Relaxed structures from a DFT study of these cases:
- rutile TiO2 with 2 Y for Ti and 2 interstitial H in 8 formula units; lowest arrangement found, stress-free
- anatase TiO2 with 2 Y for Ti and 2 interstitial H in 8 formula units; lowest arrangement found, stress-free

They can include metastable forms, forms that only their symmetry keeps from distorting, and reference structures, such as a clean host or a free molecule. Many lattices were held, and may come from another functional. Learned potentials proposed many of the starting structures, and made any amorphous part.

A crystal, started in the rutile structure (Ti3YHO8), loosely relaxed in PBEsol with the lattice free:
{"group": "Pm", "cell": {"a": 4.618, "b": 6.219, "c": 4.861, "beta": 94.39}, "sites": [["H", "1b", 0.0937, 0.5, 0.55], ["O", "1a", 0.3226, 0, 0.6564], ["O", "1a", 0.6998, 0, 0.3307], ["O", "1b", 0.2767, 0.5, 0.6708], ["O", "1b", 0.7241, 0.5, 0.3275], ["O", "2c", 0.2206, 0.2809, 0.2002], ["O", "2c", 0.779, 0.2816, 0.8071], ["Ti", "1b", 0.9652, 0.5, 0.0403], ["Ti", "2c", 0.5125, 0.2392, 0.4945], ["Y", "1a", 0.0182, 0, 0.9875]]}

A crystal, started in the rutile structure (Ti3YHO8), loosely relaxed in PBEsol with the lattice free:
{"group": "Ima2", "cell": {"a": 12.447, "b": 6.454, "c": 6.964}, "sites": [["H", "4b", 0.25, 0.1658, 0.8494], ["O", "4a", 0, 0, 0.4417], ["O", "4a", 0, 0, 0.7925], ["O", "4b", 0.25, 0.005, 0.4302], ["O", "4b", 0.25, 0.0156, 0.8239], ["O", "8c", 0.1398, 0.7121, 0.6319], ["O", "8c", 0.141, 0.2045, 0.1278], ["Ti", "4b", 0.25, 0.5162, 0.6664], ["Ti", "8c", 0.1195, 0.0058, 0.6165], ["Y", "4a", 0, 0, 0.11]]}

A crystal, started in the rutile structure (Ti3YHO8), relaxed in PBEsol with the lattice free:
{"group": "Ima2", "cell": {"a": 12.467, "b": 7.013, "c": 6.432}, "sites": [["H", "4b", 0.25, 0.2188, 0.0381], ["O", "4b", 0.25, 0.1921, 0.8877], ["O", "4b", 0.25, 0.692, 0.3733], ["O", "8c", 0.001, 0.1753, 0.8733], ["O", "8c", 0.1401, 0.5064, 0.6677], ["O", "8c", 0.1417, 0.5007, 0.0825], ["Ti", "4b", 0.25, 0.5519, 0.868], ["Ti", "8c", 0.1191, 0.5047, 0.3702], ["Y", "4a", 0, 0, 0.3752]]}

A crystal, started in the rutile structure (Ti3YHO8), relaxed in r2SCAN+rVV10 with the lattice free:
{"group": "Ima2", "cell": {"a": 12.513, "b": 7.001, "c": 6.433}, "sites": [["H", "4b", 0.25, 0.2199, 0.0361], ["O", "4b", 0.25, 0.1942, 0.8876], ["O", "4b", 0.25, 0.6927, 0.3736], ["O", "8c", 0.0007, 0.175, 0.8733], ["O", "8c", 0.1402, 0.506, 0.6675], ["O", "8c", 0.1418, 0.5005, 0.0829], ["Ti", "4b", 0.25, 0.5501, 0.8683], ["Ti", "8c", 0.1193, 0.5052, 0.3706], ["Y", "4a", 0, 0, 0.3755]]}

A crystal, started in the rutile structure (Ti3YHO8), relaxed in LDA with the lattice free:
{"group": "Ima2", "cell": {"a": 12.373, "b": 6.912, "c": 6.389}, "sites": [["H", "4b", 0.25, 0.2204, 0.0404], ["O", "4b", 0.25, 0.1958, 0.8881], ["O", "4b", 0.25, 0.6914, 0.3731], ["O", "8c", 0.0004, 0.176, 0.8728], ["O", "8c", 0.1403, 0.5044, 0.667], ["O", "8c", 0.142, 0.0009, 0.5822], ["Ti", "4b", 0.25, 0.5481, 0.8682], ["Ti", "8c", 0.1196, 0.5055, 0.3702], ["Y", "4a", 0, 0, 0.3754]]}
